Relaxed structures from a DFT study of one added water molecule (whole or as two hydroxyls) in amorphous Ga-Zn oxide (Ga:Zn = 5:1)

They can include metastable forms and reference structures, such as a clean host or a free molecule. Learned potentials proposed many of the starting structures, and made any amorphous part.

A periodic cell (Ga60H2O103Zn12), relaxed in r2SCAN:
177
Lattice="12.8622 0 0 0 12.8622 0 0 0 12.8622" pbc="T T T"
Ga 4.421 1.59 0.025
O 2.682 2.179 0.127
O 9.602 8.309 0.125
O 12.28 6.637 0.19
O 10.576 1.088 0.261
O 2.123 5.735 0.347
O 7.828 1.189 0.51
O 6.702 8.291 0.463
Ga 2.542 9.885 0.518
O 7.986 5.549 0.669
O 4.994 5.958 0.754
Ga 8.231 7.317 0.931
O 1.097 8.754 0.852
Ga 9.897 9.942 0.997
O 5.729 11.062 1.039
O 0.465 0.333 1.087
O 3.838 8.647 1.06
O 2.834 11.539 1.263
O 0.431 3.892 1.435
O 10.578 4.755 1.474
Ga 3.419 5.468 1.572
Ga 11.608 0.689 1.714
Ga 12.313 5.465 1.658
O 4.585 1.003 1.823
Ga 6.692 9.688 1.76
O 8.373 10.468 1.89
H 5.782 5.949 2.119
Ga 7.495 1.776 2.199
O 11.005 9.317 2.341
Zn 4.546 11.963 2.276
O 3.276 3.792 2.427
Zn 12.781 8.445 2.378
Ga 1.631 12.454 2.391
O 10.813 12.13 2.475
O 6.194 3.051 2.561
Ga 1.47 3.183 2.737
O 8.445 7.761 2.7
Ga 10.346 3.498 2.799
Ga 4.504 2.464 2.911
O 0.599 10.994 2.868
O 11.443 2.027 3.023
O 8.576 3.143 2.969
O 0.196 6.545 2.987
Zn 4.066 8.295 3.006
O 6.077 5.849 3.067
O 1.764 1.458 3.217
O 3.348 6.372 3.225
O 5.933 8.813 3.182
Zn 9.009 11.857 3.16
O 7.638 0.323 3.316
Ga 7.21 4.337 3.631
Ga 11.72 10.89 3.612
Ga 9.606 8.78 3.811
Ga 6.996 7.457 4.07
O 5.33 11.672 4.081
O 2.577 12.074 4.064
O 1.03 4.222 4.24
O 3.22 9.524 4.199
O 10.763 4.429 4.341
Ga 1.85 5.912 4.346
O 12.755 9.247 4.322
Ga 1.553 10.27 4.385
O 9.998 10.551 4.367
O 8.067 5.734 4.535
Ga 4.714 5.593 4.612
O 10.646 7.44 4.643
O 4.214 1.932 4.695
Ga 2.714 0.881 4.752
Ga 6.721 12.586 4.809
Zn 11.338 1.274 4.882
O 5.838 4.115 4.948
O 12.165 12.335 5.002
Ga 9.783 5.865 5.056
O 8.16 8.573 5.066
Ga 12.432 7.598 5.187
Ga 4.471 10.469 5.183
Ga 12.342 4.238 5.289
O 5.4 7.13 5.251
O 1.442 7.378 5.31
O 9.66 0.687 5.592
O 3.211 5.206 5.62
O 7.795 11.481 5.822
O 6.551 1.115 6.047
Ga 5.48 2.657 5.996
Zn 9.893 11.681 6.036
O 12.329 2.61 6.118
O 12.341 5.825 6.131
O 1.722 0.933 6.286
O 5.626 9.517 6.277
Ga 7.432 9.73 6.259
O 1.317 10.645 6.257
Ga 0.539 12.35 6.337
Ga 8.357 1.349 6.689
O 8.117 3.145 6.653
O 3.888 11.471 6.671
H 6.923 6.282 6.76
O 9.89 5.635 6.899
Ga 4.973 7.842 7.03
O 3.171 8.62 6.986
O 12.491 8.093 7.109
Ga 0.921 2.335 7.221
Ga 1.567 7.71 7.182
O 10.712 10.373 7.152
O 6.977 7.108 7.254
O 4.755 3.362 7.522
Ga 3.343 4.969 7.473
Ga 9.115 4.169 7.698
Ga 11.368 6.623 7.68
Zn 12.536 10.11 7.679
Ga 2.662 10.285 7.658
O 2.06 3.636 7.877
O 7.953 9.334 8.005
O 12.848 12.136 8.037
O 4.619 6.203 8.115
O 1.933 6.248 8.197
Ga 4.95 11.805 8.166
O 8.824 0.538 8.302
Ga 9.734 9.565 8.415
Ga 8.216 7.126 8.644
O 9.998 7.719 8.574
O 4.567 0.611 8.698
O 1.245 9.389 8.71
O 10.197 3.257 8.884
O 8.22 5.244 8.937
O 5.003 8.672 8.889
O 6.543 11.3 8.851
O 0.694 1.77 8.959
Ga 4.917 2.364 9.084
O 12.075 5.79 9.163
O 3.541 10.955 9.212
Ga 9.849 1.544 9.436
Ga 6.599 9.517 9.487
Ga 0.157 0.027 9.717
Ga 1.869 3.011 9.705
Ga 0.965 6.028 9.73
Zn 8.091 12.135 9.7
O 6.599 2.608 9.819
Ga 5.312 6.89 9.797
O 9.578 10.685 9.857
O 7.134 7.756 10.016
Ga 7.126 4.373 10.08
Zn 10.856 4.708 10.157
Zn 3.461 0.192 10.287
O 11.338 0.807 10.3
O 3.497 2.425 10.253
Ga 3.933 9.489 10.429
Ga 0.754 9.435 10.546
O 12.636 11.117 10.497
O 1.428 4.521 10.647
O 5.774 5.361 10.751
O 1.659 0.047 10.913
O 1.125 7.497 10.867
O 8.794 1.194 10.957
Ga 10.964 10.621 11.04
O 5.567 10.092 11.098
O 4.263 7.691 11.17
O 11.733 8.902 11.184
O 9.963 6.074 11.365
O 2.393 9.843 11.496
Ga 7.3 2.131 11.708
O 10.729 3.647 11.744
O 8.027 3.863 11.653
O 7.674 11.874 11.653
O 4.766 0.114 11.803
Ga 11.429 2.006 11.771
O 0.337 2.33 11.828
Ga 10.936 7.458 11.986
Ga 5.945 11.57 12.146
Ga 9.064 0.003 12.482
Ga 1.393 0.979 12.462
O 5.743 2.806 12.54
Zn 1.427 3.885 12.533
Ga 9.463 4.749 12.623
O 10.241 11.274 12.615
Zn 6.258 4.742 12.677
Ga 1.174 7.215 12.687
Ga 5.005 7.707 12.843

A periodic cell (Ga60H2O103Zn12), relaxed in HSE06:
177
Lattice="12.8622 0 0 0 12.8622 0 0 0 12.8622" pbc="T T T"
Ga 4.423 1.59 0.028
O 2.686 2.176 0.105
O 9.61 8.309 0.132
O 12.285 6.643 0.203
O 10.591 1.065 0.256
O 2.136 5.74 0.343
O 7.849 1.204 0.52
O 6.708 8.29 0.458
Ga 2.545 9.877 0.52
O 8 5.561 0.659
O 4.998 5.96 0.759
Ga 8.237 7.322 0.931
O 1.111 8.743 0.857
Ga 9.899 9.943 1
O 5.747 11.062 1.029
O 0.473 0.33 1.101
O 3.847 8.649 1.06
O 2.835 11.519 1.284
O 0.451 3.91 1.447
O 10.591 4.74 1.467
Ga 3.425 5.469 1.571
Ga 11.611 0.68 1.716
Ga 12.315 5.466 1.663
O 4.572 1.007 1.822
Ga 6.695 9.682 1.751
O 8.375 10.454 1.894
H 5.785 5.938 2.127
Ga 7.51 1.773 2.211
O 11.003 9.319 2.342
Zn 4.562 11.964 2.264
O 3.288 3.793 2.421
Zn 12.779 8.445 2.377
Ga 1.634 12.444 2.398
O 10.82 12.122 2.476
O 6.202 3.029 2.587
Ga 1.484 3.193 2.741
O 8.45 7.759 2.699
Ga 10.347 3.498 2.798
Ga 4.507 2.461 2.913
O 0.6 10.992 2.882
O 11.421 2.016 3.019
O 8.578 3.15 2.97
O 0.188 6.547 2.99
Zn 4.067 8.303 3.012
O 6.08 5.837 3.068
O 1.769 1.468 3.214
O 3.351 6.367 3.225
O 5.94 8.801 3.166
Zn 9.014 11.843 3.156
O 7.648 0.317 3.321
Ga 7.212 4.33 3.641
Ga 11.723 10.888 3.616
Ga 9.608 8.776 3.811
Ga 7 7.456 4.063
O 5.322 11.682 4.091
O 2.559 12.085 4.077
O 1.036 4.231 4.239
O 3.219 9.536 4.205
O 10.77 4.434 4.333
Ga 1.86 5.912 4.347
O 12.761 9.242 4.322
Ga 1.551 10.272 4.393
O 10.007 10.541 4.368
O 8.072 5.733 4.53
Ga 4.723 5.591 4.614
O 10.644 7.439 4.643
Ga 2.704 0.894 4.747
O 4.21 1.934 4.693
Ga 6.725 12.584 4.808
Zn 11.337 1.269 4.889
O 5.839 4.112 4.951
O 12.171 12.332 5.01
Ga 9.787 5.863 5.053
O 8.154 8.575 5.058
O 5.41 7.123 5.248
Ga 12.43 7.595 5.182
Ga 4.463 10.481 5.191
Ga 12.345 4.245 5.281
O 1.436 7.365 5.312
O 9.664 0.681 5.616
O 3.221 5.21 5.617
O 7.79 11.468 5.811
O 6.557 1.119 6.035
Ga 5.478 2.652 5.99
Zn 9.889 11.668 6.037
O 12.338 2.623 6.111
O 12.329 5.827 6.123
O 1.715 0.943 6.278
O 5.618 9.508 6.265
Ga 7.421 9.722 6.253
O 1.318 10.645 6.262
Ga 0.549 12.351 6.337
Ga 8.356 1.348 6.694
O 8.127 3.139 6.654
H 6.929 6.306 6.731
O 3.884 11.455 6.69
O 9.89 5.632 6.893
Ga 4.967 7.839 7.027
O 3.16 8.607 6.991
O 12.491 8.086 7.103
Ga 0.918 2.338 7.22
Ga 1.558 7.698 7.178
O 10.71 10.382 7.181
O 6.968 7.11 7.254
O 4.758 3.347 7.517
Ga 3.342 4.973 7.467
Ga 9.112 4.173 7.695
Ga 11.366 6.622 7.675
Zn 12.539 10.117 7.677
Ga 2.656 10.268 7.665
O 2.066 3.637 7.864
O 7.949 9.335 7.996
O 0.003 12.146 8.037
O 4.61 6.205 8.113
O 1.926 6.244 8.197
Ga 4.931 11.794 8.188
O 8.81 0.555 8.318
Ga 9.723 9.557 8.417
Ga 8.21 7.118 8.636
O 9.986 7.714 8.561
O 4.572 0.601 8.719
O 1.235 9.385 8.715
O 6.533 11.284 8.835
O 10.19 3.263 8.877
O 8.209 5.24 8.928
O 4.994 8.666 8.887
O 0.699 1.782 8.957
Ga 4.923 2.356 9.078
O 12.075 5.796 9.158
O 3.53 10.937 9.216
Ga 9.843 1.557 9.44
Ga 6.588 9.508 9.471
Ga 0.15 0.034 9.715
Ga 1.879 3.023 9.685
Ga 0.96 6.03 9.73
Zn 8.084 12.122 9.68
O 6.593 2.614 9.826
Ga 5.306 6.892 9.792
O 9.573 10.668 9.863
O 7.125 7.754 9.997
Ga 7.119 4.375 10.075
O 3.497 2.431 10.233
Zn 10.857 4.707 10.153
Zn 3.449 0.219 10.305
O 11.341 0.828 10.289
Ga 3.936 9.488 10.438
Ga 0.751 9.439 10.549
O 12.625 11.118 10.494
O 1.419 4.517 10.636
O 5.771 5.365 10.741
O 1.64 0.064 10.917
O 1.116 7.492 10.872
O 8.813 1.229 10.974
Ga 10.959 10.617 11.042
O 5.572 10.101 11.085
O 4.278 7.699 11.174
O 11.737 8.907 11.197
O 9.988 6.077 11.371
O 2.391 9.834 11.501
O 7.658 11.925 11.633
Ga 7.313 2.146 11.718
O 10.705 3.639 11.735
O 8.013 3.883 11.652
O 4.75 0.107 11.819
Ga 11.416 2.007 11.772
O 0.315 2.335 11.864
Ga 10.945 7.463 11.998
Ga 5.944 11.573 12.136
Ga 9.063 0.015 12.474
Ga 1.379 0.988 12.469
O 5.749 2.798 12.547
Zn 1.433 3.885 12.53
Ga 9.466 4.757 12.616
O 10.216 11.267 12.607
Zn 6.258 4.747 12.666
Ga 1.176 7.211 12.688
Ga 5.01 7.704 12.849

A periodic cell (Ga60H2O103Zn12), relaxed in r2SCAN:
177
Lattice="12.8622 0 0 0 12.8622 0 0 0 12.8622" pbc="T T T"
Ga 4.375 1.574 0.066
O 2.633 2.166 0.142
O 9.605 8.383 0.135
O 12.281 6.59 0.17
O 10.562 1.155 0.272
O 6.695 8.316 0.449
O 7.802 1.12 0.536
O 2.107 5.723 0.452
Ga 2.544 9.879 0.513
O 8.053 5.611 0.634
O 4.945 5.909 0.584
O 1.092 8.74 0.817
Ga 8.225 7.369 0.93
O 3.836 8.626 1.025
Ga 9.884 10.03 1.02
O 5.703 11.057 0.984
O 0.446 0.31 1.094
O 2.817 11.521 1.291
O 10.588 4.666 1.353
O 0.414 3.889 1.491
Ga 3.521 5.477 1.609
Ga 11.589 0.661 1.704
Ga 12.279 5.453 1.685
Ga 6.659 9.705 1.748
O 4.591 1.03 1.858
O 8.331 10.51 1.884
Ga 7.49 1.798 2.194
Zn 4.547 11.986 2.225
Zn 12.755 8.479 2.312
O 10.991 9.345 2.331
O 6.202 3.123 2.42
O 3.329 3.788 2.431
O 10.756 12.087 2.416
Ga 1.628 12.465 2.42
Ga 1.546 3.171 2.712
Ga 10.351 3.454 2.731
O 8.464 7.775 2.694
O 8.575 3.171 2.919
O 0.573 11.012 2.88
O 11.401 1.968 3.03
Ga 4.576 2.489 2.988
O 12.815 6.614 3.015
Zn 4.058 8.295 2.973
O 6.078 5.938 3.142
O 1.78 1.442 3.231
O 5.909 8.855 3.189
Zn 8.965 11.854 3.2
O 3.39 6.387 3.252
O 7.635 0.377 3.352
Ga 7.204 4.436 3.485
Ga 11.694 10.873 3.586
Ga 9.594 8.755 3.858
Ga 6.981 7.448 3.979
O 5.297 11.688 4.039
O 2.562 12.053 4.104
O 1.131 4.224 4.232
O 10.854 4.429 4.222
O 3.188 9.493 4.201
O 12.777 9.186 4.281
Ga 1.519 10.239 4.376
O 9.993 10.53 4.37
Ga 2.085 5.794 4.484
Ga 4.915 5.617 4.626
O 8.153 5.67 4.553
O 4.302 1.902 4.726
O 10.63 7.447 4.714
Ga 2.796 0.878 4.76
Ga 6.676 12.59 4.79
Zn 11.324 1.268 4.903
O 5.93 4.032 4.888
Ga 9.87 5.811 5.041
Ga 12.493 7.442 4.969
O 12.106 12.306 5.007
O 8.108 8.528 5.055
Ga 4.376 10.547 5.146
Ga 12.399 4.193 5.215
O 1.5 7.285 5.284
O 5.551 7.112 5.467
O 9.667 0.69 5.677
O 3.414 5.168 5.657
O 7.809 11.454 5.711
Zn 9.92 11.654 6.041
O 6.518 0.972 6.149
O 12.387 2.589 6.069
H 7.357 5.773 6.144
O 12.378 5.779 6.054
Ga 5.849 2.737 6.156
O 5.54 9.587 6.25
Ga 7.36 9.742 6.176
O 1.252 10.62 6.247
O 1.739 0.909 6.269
Ga 0.527 12.35 6.307
O 3.796 11.489 6.676
Ga 8.318 1.22 6.772
O 7.807 2.995 6.834
O 9.98 5.488 6.875
Ga 4.818 7.938 7.002
O 3.073 8.617 7.027
O 7.309 5.673 7.12
Ga 1.514 7.618 7.147
O 12.509 8.022 7.074
Ga 0.966 2.32 7.198
O 10.658 10.303 7.173
H 6.358 5.667 7.38
Ga 3.474 4.902 7.502
O 4.861 3.369 7.595
Ga 8.794 4.301 7.642
Ga 11.41 6.549 7.618
Zn 12.484 10.06 7.648
Ga 2.563 10.298 7.672
O 2.132 3.612 7.858
O 7.885 9.161 7.853
O 12.811 12.156 8.006
O 4.793 6.177 8.05
Ga 4.929 11.759 8.138
O 2.036 6.229 8.222
Ga 9.635 9.393 8.328
O 8.806 0.392 8.352
O 10.055 3.127 8.594
O 10.124 7.64 8.729
O 1.169 9.439 8.736
O 6.561 11.217 8.692
O 4.585 0.545 8.768
O 5.117 8.575 8.826
O 0.682 1.809 8.947
Ga 4.936 2.304 9.121
O 12.127 5.676 9.093
O 3.556 10.867 9.19
O 8.507 5.106 9.332
Ga 9.797 1.512 9.402
Ga 6.692 9.447 9.365
Ga 0.111 0.046 9.687
Ga 1.892 3.015 9.691
Ga 0.996 6.008 9.728
Zn 8.051 12.009 9.662
Zn 10.903 4.421 9.802
Ga 5.395 6.868 9.786
Ga 8.832 6.876 9.824
O 9.454 10.467 9.843
O 6.627 2.524 9.86
O 7.248 7.74 10.092
Ga 7.134 4.263 10.202
Zn 3.425 0.19 10.322
O 11.325 0.866 10.272
O 3.498 2.399 10.259
Ga 3.972 9.481 10.438
O 12.561 11.152 10.478
Ga 0.738 9.474 10.564
O 1.472 4.512 10.661
O 5.814 5.345 10.719
O 1.605 0.074 10.899
O 1.116 7.48 10.865
O 8.865 1.296 11.012
O 5.633 10.103 10.995
Ga 10.893 10.594 10.975
O 4.316 7.705 11.119
O 11.766 8.94 11.24
O 9.869 6.277 11.313
O 2.404 9.849 11.49
O 10.7 3.745 11.55
O 7.628 11.997 11.574
O 4.696 0.08 11.843
Ga 7.268 2.044 11.76
Ga 11.363 2.067 11.75
O 7.971 3.803 11.821
O 0.27 2.373 11.88
Ga 10.989 7.53 12.086
Ga 5.93 11.563 12.095
Ga 9.076 0.032 12.458
Ga 1.323 0.994 12.459
O 5.696 2.758 12.509
Zn 1.427 3.9 12.568
Ga 9.466 4.759 12.559
O 10.188 11.302 12.551
Ga 1.202 7.177 12.683
Zn 6.284 4.667 12.85
Ga 5.015 7.657 12.832

A periodic cell (Ga60H2O103Zn12), relaxed in HSE06:
177
Lattice="12.8622 0 0 0 12.8622 0 0 0 12.8622" pbc="T T T"
Ga 4.375 1.577 0.065
O 2.633 2.164 0.12
O 9.611 8.379 0.142
O 12.275 6.593 0.162
O 10.571 1.136 0.267
O 2.115 5.728 0.439
O 6.696 8.313 0.449
O 7.82 1.136 0.547
Ga 2.543 9.871 0.517
O 8.061 5.623 0.613
O 4.944 5.915 0.594
O 1.099 8.729 0.814
Ga 8.228 7.372 0.931
O 3.84 8.629 1.029
Ga 9.875 10.025 1.021
O 5.714 11.059 0.978
O 0.446 0.305 1.099
O 10.586 4.655 1.346
O 2.811 11.502 1.31
O 0.423 3.911 1.497
Ga 3.515 5.474 1.605
Ga 11.589 0.658 1.706
Ga 12.265 5.456 1.673
Ga 6.655 9.7 1.741
O 4.576 1.03 1.849
O 8.327 10.494 1.889
Ga 7.496 1.795 2.208
Zn 4.553 11.987 2.219
Zn 12.747 8.494 2.3
O 10.984 9.356 2.331
O 3.327 3.784 2.42
O 10.757 12.091 2.424
Ga 1.622 12.455 2.422
O 6.205 3.102 2.457
Ga 1.547 3.175 2.708
Ga 10.348 3.456 2.732
O 8.468 7.769 2.694
O 8.576 3.174 2.921
O 0.565 11.008 2.888
O 11.387 1.966 3.025
Ga 4.567 2.478 2.985
O 12.771 6.625 2.999
Zn 4.053 8.297 2.984
O 1.767 1.446 3.221
O 6.091 5.926 3.159
O 3.397 6.377 3.248
O 5.911 8.844 3.175
Zn 8.963 11.842 3.196
O 7.635 0.369 3.354
Ga 7.21 4.426 3.504
Ga 11.689 10.875 3.586
Ga 9.592 8.752 3.861
Ga 6.984 7.449 3.972
O 5.283 11.698 4.055
O 2.537 12.06 4.111
O 1.135 4.231 4.226
O 10.858 4.43 4.219
O 3.183 9.505 4.208
O 12.786 9.174 4.275
Ga 1.513 10.243 4.382
O 9.997 10.523 4.371
Ga 2.118 5.772 4.487
Ga 4.939 5.611 4.641
O 8.164 5.664 4.56
Ga 2.78 0.888 4.748
O 4.282 1.899 4.709
O 10.624 7.449 4.72
Ga 6.673 12.594 4.792
Zn 11.331 1.265 4.906
O 5.946 4.03 4.909
Ga 12.495 7.418 4.919
Ga 9.878 5.809 5.044
O 8.098 8.536 5.044
O 12.112 12.303 5.014
Ga 12.404 4.199 5.206
Ga 4.367 10.555 5.158
O 1.497 7.253 5.264
O 5.55 7.114 5.471
O 9.678 0.686 5.693
O 3.437 5.159 5.66
O 7.8 11.451 5.705
O 12.365 5.786 6.036
Zn 9.924 11.644 6.04
O 6.538 0.99 6.135
O 12.399 2.603 6.065
H 7.38 5.78 6.137
Ga 5.902 2.759 6.19
O 5.533 9.581 6.243
Ga 7.35 9.742 6.171
O 1.729 0.912 6.26
O 1.249 10.617 6.251
Ga 0.533 12.345 6.313
O 3.787 11.465 6.699
Ga 8.329 1.216 6.774
O 7.824 2.993 6.855
O 9.988 5.489 6.877
Ga 4.811 7.936 7.002
O 3.058 8.596 7.033
O 7.318 5.67 7.108
Ga 1.511 7.581 7.115
O 12.528 8.011 7.08
Ga 0.97 2.318 7.195
O 10.658 10.308 7.194
H 6.372 5.689 7.369
Ga 3.491 4.893 7.504
O 4.879 3.359 7.608
Ga 11.415 6.559 7.611
Zn 12.49 10.049 7.634
Ga 8.81 4.306 7.651
Ga 2.553 10.274 7.683
O 2.151 3.604 7.845
O 7.886 9.174 7.847
O 12.819 12.166 8.008
O 4.801 6.172 8.052
O 2.038 6.214 8.211
Ga 4.909 11.743 8.161
Ga 9.629 9.395 8.333
O 8.798 0.412 8.366
O 10.059 3.136 8.602
O 10.116 7.641 8.721
O 6.548 11.207 8.691
O 4.584 0.532 8.783
O 5.116 8.564 8.821
O 1.159 9.463 8.754
O 0.688 1.822 8.942
Ga 4.943 2.288 9.126
O 12.136 5.686 9.082
O 3.552 10.841 9.195
O 8.483 5.109 9.325
Ga 9.794 1.524 9.409
Ga 6.684 9.438 9.353
Ga 0.104 0.053 9.686
Ga 1.903 3.023 9.672
Ga 1.003 6.014 9.721
Zn 8.042 12.003 9.651
Zn 10.942 4.411 9.797
Ga 5.401 6.868 9.786
Ga 8.83 6.871 9.814
O 9.454 10.466 9.847
O 6.622 2.522 9.876
O 7.249 7.738 10.073
O 3.5 2.403 10.245
Ga 7.127 4.259 10.201
Zn 3.414 0.212 10.338
O 11.329 0.891 10.264
Ga 3.974 9.48 10.452
O 12.549 11.165 10.495
O 1.463 4.508 10.644
Ga 0.734 9.492 10.57
O 5.816 5.347 10.72
O 1.589 0.092 10.9
O 1.111 7.478 10.863
O 8.882 1.319 11.026
O 5.635 10.107 10.991
Ga 10.888 10.597 10.981
O 4.332 7.712 11.123
O 11.766 8.948 11.245
O 9.869 6.288 11.304
O 10.695 3.748 11.545
O 2.402 9.844 11.499
O 7.607 12.047 11.562
Ga 7.279 2.052 11.774
Ga 11.35 2.07 11.755
O 7.968 3.812 11.818
O 4.683 0.076 11.854
O 0.249 2.378 11.911
Ga 10.987 7.535 12.078
Ga 5.926 11.568 12.089
Ga 9.072 0.041 12.457
Ga 1.308 1.003 12.463
O 5.703 2.753 12.52
Ga 9.465 4.767 12.545
O 10.158 11.295 12.549
Zn 1.429 3.9 12.561
Ga 1.196 7.173 12.675
Zn 6.277 4.681 12.827
Ga 5.015 7.657 12.84
